Relaxed structures: amorphous SiO2/HfO2 with an oxide layer of 50% Be and 50% W

Each slab has the added oxide between SiO2 below and HfO2 above. Learned potentials melted, quenched and relaxed it. DFT then relaxed only its middle, for up to 12 steps.

A slab (Be4Hf24O112Si24W4), relaxed in r2SCAN:
168
Lattice="10.5 0 0 0 10.5 0 0 0 29" pbc="T T F"
O 3.003 5.303 5.135
O 2.218 7.992 5.169
O 0.328 6.162 5.368
O 0.389 10.054 5.405
O 3.007 0.001 5.698
O 3.948 2.685 5.689
Si 1.937 6.441 5.673
O 8.006 0.011 5.826
O 5.602 4.932 5.915
O 9.13 8.247 5.894
Si 1.809 9.397 5.931
Si 4.059 4.326 5.981
O 8.254 5.712 6.133
Si 9.542 6.713 6.246
Si 9.46 9.825 6.189
Si 3.913 1.186 6.408
O 5.473 0.71 6.564
Si 6.841 5.403 6.913
Si 6.946 0.243 7.07
O 2.064 6.485 7.299
O 3.537 4.511 7.462
O 1.465 8.93 7.494
O 6.519 6.773 7.736
O 9.767 10.467 7.679
O 10.076 6.903 7.773
O 3.166 1.264 7.853
O 6.835 9.361 7.94
O 7.665 1.368 8.021
O 7.048 4.171 7.968
Si 1.074 7.456 8.134
Si 9.141 1.09 8.695
Si 6.793 7.977 8.795
O 10.055 2.446 8.931
Si 3.445 4.214 9.052
O 4.583 3.011 9.346
Si 3.381 1.844 9.355
O 2.285 3.082 9.506
Si 7.182 4.065 9.605
O 8.216 7.859 9.601
O 1.114 7.432 9.716
O 3.482 5.648 9.816
O 8.704 4.427 9.935
O 0.634 4.877 9.913
O 5.698 7.743 9.95
Si 10.101 3.621 10.069
O 8.731 0.675 10.225
O 6.927 2.609 10.292
O 3.448 0.625 10.428
O 6.301 5.191 10.38
O 3.274 8.364 10.706
Si 0.699 6.241 10.753
Si 7.469 1.307 11.039
Si 3.331 6.758 11.044
Si 6.037 6.615 11.098
Si 8.646 7.693 11.165
O 1.242 10.066 11.162
Si 2.865 9.829 11.288
O 6.434 0.044 11.42
O 9.807 6.609 11.432
O 10.275 2.936 11.477
O 9.258 9.086 11.696
O 1.958 6.296 11.796
O 7.3 7.185 11.942
O 4.664 6.529 11.967
Si 0.074 9.825 12.246
O 7.619 1.637 12.672
Be 0.053 2.183 12.671
O 3.289 9.807 12.86
Si 6.694 0.273 13.04
O 10.196 0.712 13.019
O 8.588 4.889 13.293
O 0.736 8.874 13.383
O 0.855 2.864 13.867
O 7.747 9.916 13.917
O 5.404 0.453 13.963
O 3.517 3.77 14.346
O 6.199 3.979 14.424
Hf 3.941 9.922 14.741
W 7.944 4.403 14.778
Hf 8.894 0.719 14.876
O 8.582 2.681 15.035
W 2.171 2.856 15.029
Be 4.851 4.329 14.957
Si 0.618 8.89 14.968
O 2.757 1.178 15.162
O 10.116 7.687 15.345
O 7.096 6.248 15.582
O 0.094 10.301 15.633
O 5.052 8.292 15.74
O 2.084 8.9 15.731
O 9.179 5.019 16.074
O 4.74 5.158 16.223
Be 5.612 6.587 16.157
O 1.62 3.705 16.521
Hf 8.795 6.906 16.521
O 8.084 0.274 16.562
O 4.671 0.006 16.66
O 7.299 8.229 17.574
W 5.208 9.047 17.552
Hf 1.461 9.714 17.63
O 5.291 6.99 17.735
O 10.042 8.784 17.893
O 2.351 0.901 18.006
O 3.352 8.861 17.983
O 2.834 6.194 18.056
O 10.109 6.229 18.054
O 10.034 0.966 18.243
Hf 4.639 4.891 18.231
Hf 1.266 4.983 18.245
Hf 8.389 9.917 18.287
O 6.369 10.449 18.489
O 6.691 5.155 18.55
O 5.127 2.884 18.667
O 2.833 3.832 18.987
O 0.1 3.518 19.151
Be 7.853 4.571 19.351
Hf 3.046 1.933 19.511
O 8.134 3.04 19.529
Hf 6.655 7.093 19.487
O 1.421 8.626 19.498
Hf 6.361 1.66 19.574
Hf 3.204 7.489 19.569
Hf 10.152 7.485 19.639
O 5.113 8.521 19.562
W 9.893 1.993 19.689
O 8.314 8.381 19.831
O 8.343 0.694 20.076
O 8.352 5.828 20.143
O 1.217 6.027 20.088
O 4.678 5.973 20.077
O 4.62 0.851 20.19
O 1.111 1.252 20.206
O 2.975 7.195 21.742
O 6.478 7.199 21.741
O 9.982 7.196 21.739
O 2.975 1.947 21.758
O 6.472 1.948 21.755
O 9.973 1.95 21.755
O 2.978 4.666 21.941
O 6.476 4.669 21.934
O 9.977 4.668 21.939
O 2.976 9.92 21.946
O 6.475 9.922 21.95
O 9.978 9.922 21.943
Hf 1.226 0.536 22.237
Hf 4.726 0.537 22.242
Hf 8.227 0.537 22.239
Hf 1.228 5.783 22.222
Hf 4.727 5.785 22.22
Hf 8.227 5.786 22.22
Hf 2.977 3.201 23.34
Hf 6.476 3.204 23.335
Hf 9.975 3.202 23.337
Hf 2.976 8.444 23.33
Hf 6.477 8.446 23.331
Hf 9.978 8.445 23.327
O 1.222 1.902 23.712
O 4.728 1.906 23.715
O 8.224 1.908 23.711
O 1.226 7.147 23.697
O 4.73 7.152 23.693
O 8.229 7.153 23.693
O 1.227 4.345 23.755
O 4.728 4.35 23.756
O 8.223 4.351 23.754
O 1.226 9.589 23.759
O 4.723 9.593 23.764
O 8.229 9.594 23.76

A slab (Be4Hf24O112Si24W4), relaxed in r2SCAN:
168
Lattice="10.5 0 0 0 10.5 0 0 0 29" pbc="T T F"
O 2.867 2.865 5.247
O 5.545 3.432 5.213
O 0.218 3.483 5.208
O 0.972 0.906 5.345
O 7.656 1.917 5.282
O 0.403 8.743 5.402
O 8.999 10.304 5.401
O 10.279 6.094 5.519
O 8.203 4.44 5.618
Si 1.363 2.436 5.735
Si 7.058 3.302 5.83
O 2.228 7.192 5.931
Si 0.024 10.211 5.923
Si 9.795 4.607 5.969
Si 7.805 0.562 6.147
Si 4.264 2.882 6.093
Si 0.621 7.326 6.142
O 6.435 10.212 6.142
O 4.045 9.175 6.392
O 4.459 1.349 6.621
Si 3.308 7.849 6.94
Si 5.028 10.358 6.925
O 4.31 6.599 7.23
O 4.238 3.925 7.35
O 1.403 2.57 7.357
O 6.815 3.069 7.401
O 10.083 4.404 7.58
O 0.079 10.281 7.561
O 8.265 0.832 7.692
O 0.199 7.421 7.726
O 2.075 5.135 7.762
Si 3.682 5.298 7.984
Si 1.043 3.939 8.156
O 2.537 8.238 8.329
O 5.268 10.115 8.504
Si 9.358 0.05 8.613
Si 7.189 3.237 9.024
Si 1.176 7.678 9.038
O 6.067 7.761 9.208
O 8.522 9.287 9.158
O 6.999 4.842 9.336
O 8.737 3.037 9.434
O 4.174 5.576 9.512
O 0.813 3.411 9.639
O 10.034 0.927 9.797
Si 5.33 9.137 9.767
O 6.403 2.186 10.031
O 1.718 6.561 10.139
Si 5.047 6.812 10.12
O 0.25 8.523 10.053
Si 10.048 2.506 10.166
O 8.499 6.954 10.421
Si 9.149 8.429 10.384
O 4.185 8.166 10.532
Si 7.468 5.691 10.669
O 5.823 10.153 10.889
Si 6.025 1.216 11.332
O 6.026 6.236 11.275
O 8.096 4.679 11.703
Si 1.675 6.108 11.685
O 8.988 9.351 11.695
O 10.259 2.704 11.753
O 1.895 4.522 11.759
O 4.781 1.817 12.108
O 0.208 6.476 12.288
O 7.277 0.862 12.381
Si 1.051 3.339 12.528
O 2.094 2.214 12.887
Be 3.626 2.29 12.946
O 2.715 6.7 12.892
Si 8.259 10.148 12.883
Be 8.005 4.646 13.167
O 0.283 4.237 13.73
Si 10.209 5.76 13.651
O 9.268 0.648 13.791
O 7.814 3.322 13.902
O 8.62 5.876 13.937
O 7.872 8.959 13.901
O 3.897 3.121 14.325
O 4.108 8.568 14.548
W 3.461 7.011 14.593
W 8.448 1.942 14.834
O 4.843 5.949 14.92
O 0.251 6.654 14.905
Hf 8.727 7.84 15.333
O 7.133 1.073 15.699
O 9.654 2.342 15.993
W 3.414 2.975 16.012
O 3.391 1.142 16.095
O 1.955 4.072 16.136
O 2.575 6.953 16.239
O 7.182 7.054 16.16
O 8.807 9.465 16.43
O 7.457 3.889 16.549
Hf 6.204 5.382 16.571
O 4.813 3.755 16.74
Hf 0.714 5.668 16.731
O 9.73 7.026 17.194
Hf 7.57 0.109 17.469
O 1.509 10.135 17.743
O 10.092 4.515 17.946
Hf 3.56 0.51 18.01
O 5.569 0.851 18.015
O 4.812 6.004 18.04
O 6.861 8.892 18.215
O 4.09 8.986 18.24
O 3.062 2.421 18.279
Hf 8.28 3.634 18.37
O 7.346 5.602 18.403
O 1.679 5.875 18.502
Hf 3.23 7.209 18.453
O 8.075 1.668 18.588
Hf 8.293 7.448 18.619
O 9.449 9.437 19.022
W 0.713 9.665 19.252
Be 2.916 3.385 19.467
O 1.661 8.211 19.609
O 6.625 3.608 19.681
Hf 5.697 5.468 19.85
Hf 5.594 8.999 19.815
Hf 5.972 1.666 19.881
Hf 0.235 5.148 19.86
O 1.494 3.483 20.134
O 9.495 6.847 20.1
O 6.708 7.296 20.139
O 4.207 0.374 20.158
O 1.14 0.651 20.169
O 4.106 3.974 20.241
O 4.132 7.173 20.242
O 6.874 0.028 20.325
O 9.276 3.853 20.277
Be 1.014 2.131 20.66
O 0.057 2.006 21.907
O 5.306 2.006 21.905
O 0.059 5.507 21.908
O 5.308 5.508 21.907
O 0.058 9.006 21.907
O 5.308 9.006 21.908
O 2.779 2.004 22.102
O 8.03 2.004 22.101
O 2.779 5.503 22.102
O 8.03 5.503 22.103
O 2.78 9.002 22.103
O 8.029 9.003 22.102
Hf 3.893 0.253 22.39
Hf 9.143 0.253 22.389
Hf 3.893 3.753 22.39
Hf 9.145 3.753 22.391
Hf 3.894 7.253 22.392
Hf 9.144 7.254 22.391
Hf 1.307 2.002 23.491
Hf 6.557 2.002 23.491
Hf 1.307 5.502 23.493
Hf 6.558 5.502 23.492
Hf 1.308 9 23.492
Hf 6.558 9.001 23.491
O 0.012 0.255 23.864
O 2.453 0.251 23.913
O 5.261 0.257 23.863
O 7.703 0.251 23.913
O 0.011 3.755 23.865
O 2.454 3.752 23.916
O 5.262 3.756 23.863
O 7.703 3.751 23.915
O 2.452 7.249 23.915
O 0.011 7.257 23.867
O 5.261 7.256 23.866
O 7.702 7.251 23.914

A slab (Be4Hf24O112Si24W4), relaxed in r2SCAN:
168
Lattice="10.5 0 0 0 10.5 0 0 0 29" pbc="T T F"
O 1.528 5.65 5.168
O 10.086 7.745 5.267
O 4.692 8.739 5.309
O 2.846 0.21 5.417
O 0.362 1.265 5.443
O 2.357 2.89 5.369
O 7.409 8.107 5.356
O 3.949 4.829 5.793
Si 0.961 7.053 5.849
O 2.122 8.178 5.788
O 8.904 10.155 5.837
Si 1.901 1.433 5.931
Si 2.369 4.428 5.923
Si 8.849 8.543 5.988
Si 3.306 9.261 6.015
O 8.444 2.309 6.069
O 6.804 4.389 6.081
Si 5.981 8.136 6.119
Si 9.491 1.085 6.288
Si 5.364 5.053 6.562
O 5.612 6.641 6.602
Si 8.04 3.655 6.892
O 9.398 4.539 7.144
O 1.598 4.3 7.378
O 0.579 6.617 7.367
O 6.166 9.104 7.427
O 1.927 1.31 7.564
O 8.875 8.168 7.562
O 3.611 9.394 7.615
O 9.86 1.13 7.876
Si 0.256 5.11 7.882
O 5.057 4.369 7.993
O 7.438 3.297 8.369
Si 4.966 9.235 8.506
Si 0.757 1.27 8.68
Si 5.989 3.521 9.009
Si 9.019 8.271 9.149
O 5.212 2.137 9.212
O 4.924 7.728 9.191
O 10.393 5.08 9.467
O 0.096 8.298 9.459
O 1.02 0.017 9.595
O 0.887 2.519 9.74
O 2.408 7.096 9.767
O 8.247 9.527 9.794
O 4.895 10.207 9.767
O 8.521 6.889 9.867
Si 3.924 7.108 10.28
Si 5.326 1.11 10.444
O 6.264 4.129 10.494
Si 1.14 7.745 10.523
Si 9.584 5.899 10.627
O 4.199 5.579 10.676
O 6.836 0.937 10.958
Be 1.486 10.325 10.964
Si 7.741 10.105 11.238
Si 1.041 2.411 11.357
O 0.282 6.701 11.416
O 1.839 8.892 11.445
Si 5.374 4.939 11.548
O 4.343 1.591 11.627
O 4.287 7.936 11.682
O 8.722 5.168 11.769
O 2.293 3.331 11.895
O 6.851 8.977 11.948
O 1.523 0.949 11.978
O 10.049 2.653 11.954
Be 5.874 7.868 11.993
O 9.045 0.144 12.068
O 6.27 6.237 12.133
Be 3.185 8.881 12.318
Si 3.634 2.693 12.594
O 4.745 3.958 12.706
Si 9.401 1.518 12.952
Si 7.765 5.753 12.952
O 3.239 9.713 13.508
O 7.919 1.889 13.556
O 8.304 7.1 13.595
O 7.184 4.608 13.85
O 0.394 9.236 13.914
O 3.302 2.065 14.05
Hf 1.689 0.241 14.125
O 10.458 1.334 14.13
Be 5.946 4.022 14.45
Hf 9.329 8.464 14.63
O 7.965 9.955 14.796
O 5.858 2.571 15.065
W 7.28 1.123 15.155
O 4.906 5.094 15.174
O 0.089 6.835 15.157
Hf 4.206 1.551 15.948
O 5.765 0.276 15.981
O 2.465 0.52 16.042
O 2.296 5.855 16.245
O 8.367 1.637 16.326
O 9.446 4.24 16.296
O 2.213 8.49 16.262
W 3.842 5.064 16.581
W 0.858 7.39 16.647
O 9.896 8.679 16.674
O 3.68 3.307 16.943
O 4.577 5.969 17.902
O 0.289 6.077 17.918
Hf 2.403 9.979 17.908
O 4.166 0.797 17.968
W 9.245 4.543 17.954
O 8.03 5.976 17.988
O 0.556 0.452 18.142
O 7.48 8.601 18.097
O 7.51 0.506 18.381
O 8.011 3.298 18.462
O 1.229 8.356 18.507
O 3.971 8.703 18.476
Hf 5.839 9.735 18.538
Hf 9.218 9.863 18.476
O 0.037 3.515 18.867
O 5.655 3.007 19.638
Hf 7.626 7.102 19.611
Hf 0.753 1.863 19.654
Hf 4.028 1.944 19.737
Hf 7.322 1.952 19.736
O 2.419 2.983 19.743
Hf 4.335 7.023 19.72
Hf 0.522 6.968 19.784
O 9.4 8.376 19.792
O 2.411 0.379 20.018
O 5.922 8.332 19.975
O 9.373 0.795 20.116
O 2.423 6.251 20.118
O 5.753 0.479 20.182
O 9.371 5.779 20.182
O 5.934 5.876 20.184
O 0.626 1.74 21.816
O 4.126 1.739 21.817
O 7.629 1.742 21.817
O 0.629 6.989 21.815
O 4.127 6.989 21.812
O 7.627 6.991 21.815
O 0.631 4.463 22.011
O 4.129 4.462 22.012
O 7.629 4.464 22.01
O 0.633 9.714 22.013
O 4.13 9.712 22.013
O 7.629 9.714 22.012
Hf 2.382 0.328 22.302
Hf 5.88 0.328 22.302
Hf 9.381 0.327 22.3
Hf 2.38 5.577 22.299
Hf 5.879 5.578 22.298
Hf 9.38 5.578 22.297
Hf 0.63 2.991 23.4
Hf 4.13 2.992 23.402
Hf 7.63 2.992 23.4
Hf 0.631 8.241 23.399
Hf 4.129 8.24 23.399
Hf 7.628 8.242 23.399
O 2.377 1.699 23.772
O 5.879 1.699 23.772
O 9.38 1.695 23.772
O 2.38 4.14 23.829
O 5.88 4.14 23.826
O 9.38 4.137 23.823
O 2.382 6.949 23.769
O 5.878 6.948 23.769
O 9.378 6.946 23.77
O 2.38 9.389 23.831
O 5.879 9.389 23.828
O 9.38 9.386 23.823

A slab (Be4Hf24O112Si24W4), relaxed in r2SCAN:
168
Lattice="10.5 0 0 0 10.5 0 0 0 29" pbc="T T F"
O 2.196 9.582 5.192
O 3.457 1.497 5.331
O 4.907 9.695 5.35
O 2.229 6.995 5.477
O 3.56 4.339 5.574
O 10.252 8.343 5.707
Si 3.481 10.419 5.762
Si 1.383 8.343 5.91
O 7.583 8.795 5.962
Si 2.72 5.62 6.24
Si 3.714 2.834 6.261
Si 6.082 9.27 6.427
O 9.355 0.16 6.547
O 10.402 2.577 6.472
O 1.267 4.969 6.561
Si 9.071 9.065 6.618
O 5.261 2.635 6.781
O 6.335 0.138 7.242
Si 0.986 3.529 7.235
Si 9.438 1.567 7.328
O 5.471 8.047 7.291
O 2.467 2.821 7.358
O 3.37 10.364 7.402
O 7.912 2.169 7.48
O 3.667 6.087 7.487
O 1.453 8.596 7.516
Si 6.341 1.71 7.597
O 9.073 8.654 8.206
Si 4.519 7.212 8.299
Si 2.511 9.425 8.42
O 0.241 3.894 8.609
O 10.253 1.353 8.722
O 9.43 6.233 8.947
O 3.45 8.221 9.01
O 5.956 1.848 9.133
O 5.242 6.442 9.473
Si 8.919 7.697 9.494
O 1.552 10.063 9.507
Si 10.329 5.063 9.713
Si 0.833 0.952 9.864
O 7.345 7.778 9.935
O 2.167 1.857 10.2
O 1.264 5.619 10.371
Si 6.18 1.672 10.693
Si 6.044 7.188 10.662
O 9.704 8.103 10.828
O 9.323 4.461 10.909
O 6.569 0.141 11.079
O 0 0.811 11.226
O 7.333 2.705 11.193
O 4.713 2.072 11.265
Si 3.223 1.45 11.392
O 5.145 8.299 11.454
O 3.37 10.333 11.54
O 6.389 5.948 11.627
Si 2.265 6.133 11.579
O 2.599 7.72 11.567
O 3.744 5.343 11.8
Si 8.386 3.654 12
Si 3.703 8.817 12.085
Be 9.159 8.024 12.207
Si 7.085 10.089 12.529
Si 9.846 1.063 12.654
O 2.563 2.208 12.67
O 7.693 8.537 12.746
O 8.408 0.438 12.777
O 9.522 2.686 12.816
W 5.291 4.968 12.861
O 1.489 5.797 12.937
O 7.393 4.351 13.158
O 9.757 7.34 13.458
O 4.595 3.467 13.608
O 3.746 8.901 13.696
O 6.039 10.412 13.67
O 0.219 0.437 13.832
O 9.809 4.869 13.91
Si 0.279 6.149 13.941
O 5.128 6.084 14.116
W 2.797 2.765 14.449
Be 9.998 3.355 14.367
Be 8.339 4.741 14.649
O 1.025 2.898 14.697
Hf 8.034 7.921 14.783
O 3.365 1.268 15.144
Hf 4.791 9.849 15.126
O 8.68 3.348 15.292
O 9.26 9.253 15.348
O 0.966 6.377 15.367
Si 10.355 10.461 15.376
O 3.11 4.224 15.542
O 8.085 6.064 15.542
O 6.212 8.369 15.577
O 1.283 10 15.961
O 9.678 1.138 16.184
O 5.63 0.938 16.328
Hf 2.421 5.808 16.602
O 4.081 9.233 16.926
Hf 8.767 2.603 17.146
Be 8.495 5.89 17.172
O 4.104 6.572 17.282
O 9.458 7.255 17.453
O 9.349 4.588 17.646
Hf 5.842 7.722 17.618
Hf 2.207 9.582 17.605
O 6.678 3.413 17.708
O 1.807 7.527 17.737
O 4.041 2.611 17.814
W 5.67 1.719 17.91
O 7.233 8.986 18.037
O 7.558 1.234 18.131
O 7.082 6.115 18.131
O 10.356 2.29 18.433
O 2.249 4.947 18.433
O 0.19 9.596 18.516
O 2.24 0.509 18.918
W 10.318 7.779 18.895
O 5.439 0.442 19.159
Hf 3.325 6.891 19.309
Hf 3.495 3.614 19.442
Hf 10.418 4.147 19.385
Hf 6.715 4.538 19.42
O 4.683 5.295 19.54
O 0.127 6.109 19.52
O 4.932 8.001 19.49
Hf 7.381 10.191 19.535
Hf 0.409 0.836 19.7
O 5.415 2.962 19.973
O 8.568 3.637 19.975
O 1.754 8.021 20.034
O 8.898 8.232 19.953
O 8.989 0.563 20.108
O 1.625 2.955 20.066
O 3.491 4.344 21.635
O 6.994 4.346 21.634
O 10.492 4.346 21.634
O 3.489 9.593 21.616
O 6.991 9.593 21.618
O 10.492 9.594 21.616
O 3.497 1.82 21.824
O 6.995 1.822 21.826
O 10.494 1.823 21.825
O 3.494 7.068 21.819
O 6.993 7.067 21.818
O 10.492 7.067 21.817
Hf 1.745 2.936 22.12
Hf 5.245 2.936 22.121
Hf 8.744 2.938 22.12
Hf 1.743 8.185 22.101
Hf 5.244 8.184 22.1
Hf 8.744 8.183 22.101
Hf 3.494 0.346 23.204
Hf 6.995 0.347 23.205
Hf 10.494 0.347 23.204
Hf 3.493 5.605 23.215
Hf 6.993 5.604 23.215
Hf 10.493 5.603 23.214
O 1.745 1.498 23.64
O 5.246 1.497 23.643
O 8.745 1.496 23.642
O 1.741 4.312 23.589
O 5.243 4.312 23.589
O 8.742 4.312 23.59
O 1.742 6.753 23.634
O 5.243 6.754 23.636
O 8.743 6.753 23.636
O 1.745 9.559 23.569
O 5.242 9.559 23.567
O 8.746 9.557 23.569

A slab (Be4Hf24O112Si24W4), relaxed in r2SCAN:
168
Lattice="10.5 0 0 0 10.5 0 0 0 29" pbc="T T F"
O 2.8 1.732 5.075
O 3.78 4.45 5.168
O 2.109 9.531 5.307
O 5.702 6.305 5.423
O 2.849 6.98 5.5
Si 4.111 5.93 5.819
Si 3.501 2.99 5.857
O 8.087 7.658 5.893
Si 2.239 0.499 6.005
Si 1.842 8.138 6.149
O 0.204 7.961 6.205
O 4.866 2.257 6.347
O 8.111 5.045 6.296
Si 7.133 6.383 6.295
O 0.777 1.049 6.432
O 9.102 10.183 6.411
O 8.94 2.442 6.72
Si 9.228 8.556 6.663
Si 9.775 1.052 7.02
O 2.535 3.349 7.122
O 3.264 0.193 7.287
Si 8.142 3.76 7.321
O 4.159 5.885 7.443
O 6.579 3.515 7.599
O 2.259 8.384 7.718
Si 5.511 2.351 7.822
O 6.653 6.576 7.837
O 4.837 8.443 7.851
Si 3.508 9.333 8.181
Si 5.133 6.892 8.286
O 8.918 8.432 8.253
O 6.283 1.079 8.467
O 9.939 0.973 8.64
Si 2.794 3.078 8.691
O 8.663 4.085 8.832
O 4.367 2.756 8.89
O 1.824 1.886 9.314
O 2.424 4.46 9.439
O 3.396 9.652 9.738
O 5.012 6.665 9.85
Si 8.566 8.235 9.78
Si 0.337 1.494 9.895
O 7.892 6.775 9.94
Si 6.794 0.401 9.965
Si 8.178 5.184 10.004
O 7.397 9.375 9.956
O 10.307 2.84 10.622
O 6.721 4.704 10.649
O 9.954 8.235 10.591
O 1.954 6.746 10.711
Be 0.718 7.526 10.652
O 5.444 0.363 10.841
O 7.923 1.18 10.876
Si 2.508 5.239 10.857
O 9.557 5.258 10.864
O 10.462 0.409 11.068
Si 5.457 5.677 11.056
Si 4.057 10.095 11.157
O 4.024 5.009 11.451
Si 10.435 4.109 11.565
O 1.465 4.492 11.861
O 3.067 0.47 12.002
Si 9.084 0.65 11.956
O 4.409 8.72 11.972
O 5.922 6.576 12.33
O 8.48 9.803 12.726
O 9.683 4.071 13.024
Si 5.254 7.877 13.006
O 9.4 1.579 13.2
O 9.072 6.941 13.185
Be 2.732 0.85 13.386
Be 9.439 5.452 13.701
O 2.013 2.127 13.774
O 6.366 8.716 13.804
Be 9.834 2.784 13.9
O 0.744 8.818 13.853
Si 7.676 9.614 14.121
O 4.215 7.254 14.188
O 0.46 5.987 14.35
W 10.102 7.701 14.455
O 3.31 0.056 14.704
O 7.336 0.434 14.944
O 8.595 5.215 15.131
Si 1.703 2.77 15.174
O 8.627 8.739 15.23
O 0.057 3.087 15.291
O 2.205 4.249 15.589
O 5.908 5.411 15.784
W 4.704 6.75 15.89
Hf 0.433 5.038 16.156
O 7.246 3.098 16.264
W 3.481 0.386 16.442
O 2.163 1.724 16.378
O 10.267 7.216 16.359
O 5.631 8.048 16.429
O 5.149 0.933 16.572
W 7.627 4.793 16.601
Hf 7.336 1.078 16.805
O 3.28 9.242 17.217
O 3.591 6.348 17.253
O 9.219 1.296 17.444
O 9.267 4.539 17.51
O 7.524 6.591 17.504
Hf 8.844 8.168 17.611
O 7.433 9.718 17.661
O 1.241 5.056 17.974
O 6.617 4.508 18.375
O 3.191 0.811 18.476
O 10.191 9.458 18.534
O 6.63 1.544 18.831
O 3.548 3.664 19.034
O 9.996 6.867 19.006
Hf 2.971 5.561 19.067
Hf 10.002 1.081 19.188
O 5.258 8.344 19.242
Hf 3.506 9.364 19.326
O 0.89 2.658 19.422
Hf 10.202 4.644 19.422
Hf 6.645 6.526 19.425
O 2.231 7.801 19.521
O 7.846 8.138 19.58
Hf 6.707 9.893 19.573
O 8.923 2.885 19.68
Hf 2.734 2.129 19.822
Hf 7.038 3.213 19.802
Hf 0.357 8.306 19.974
O 4.879 5.748 20.138
O 1.391 0.062 20.202
O 8.212 5.32 20.211
O 4.853 0.174 20.27
O 8.478 0.233 20.258
O 1.389 5.382 20.32
O 3.158 4.045 21.825
O 6.658 4.043 21.827
O 10.157 4.045 21.828
O 3.158 9.293 21.825
O 6.657 9.294 21.826
O 10.156 9.295 21.825
O 3.158 1.321 22.021
O 6.658 1.321 22.023
O 10.158 1.322 22.022
O 3.158 6.571 22.023
O 6.659 6.571 22.022
O 10.159 6.573 22.019
Hf 1.407 0.209 22.307
Hf 4.908 0.208 22.31
Hf 8.407 0.21 22.31
Hf 1.407 5.459 22.31
Hf 4.908 5.459 22.31
Hf 8.409 5.458 22.31
Hf 3.158 2.794 23.409
Hf 6.658 2.796 23.411
Hf 10.158 2.794 23.411
Hf 3.158 8.045 23.41
Hf 6.66 8.043 23.41
Hf 10.158 8.044 23.408
O 1.407 1.648 23.833
O 4.908 1.648 23.834
O 8.408 1.65 23.835
O 1.411 4.089 23.782
O 4.904 4.089 23.783
O 8.405 4.09 23.785
O 1.407 6.898 23.835
O 4.909 6.898 23.835
O 8.411 6.898 23.835
O 1.406 9.339 23.781
O 4.907 9.339 23.783
O 8.407 9.339 23.783
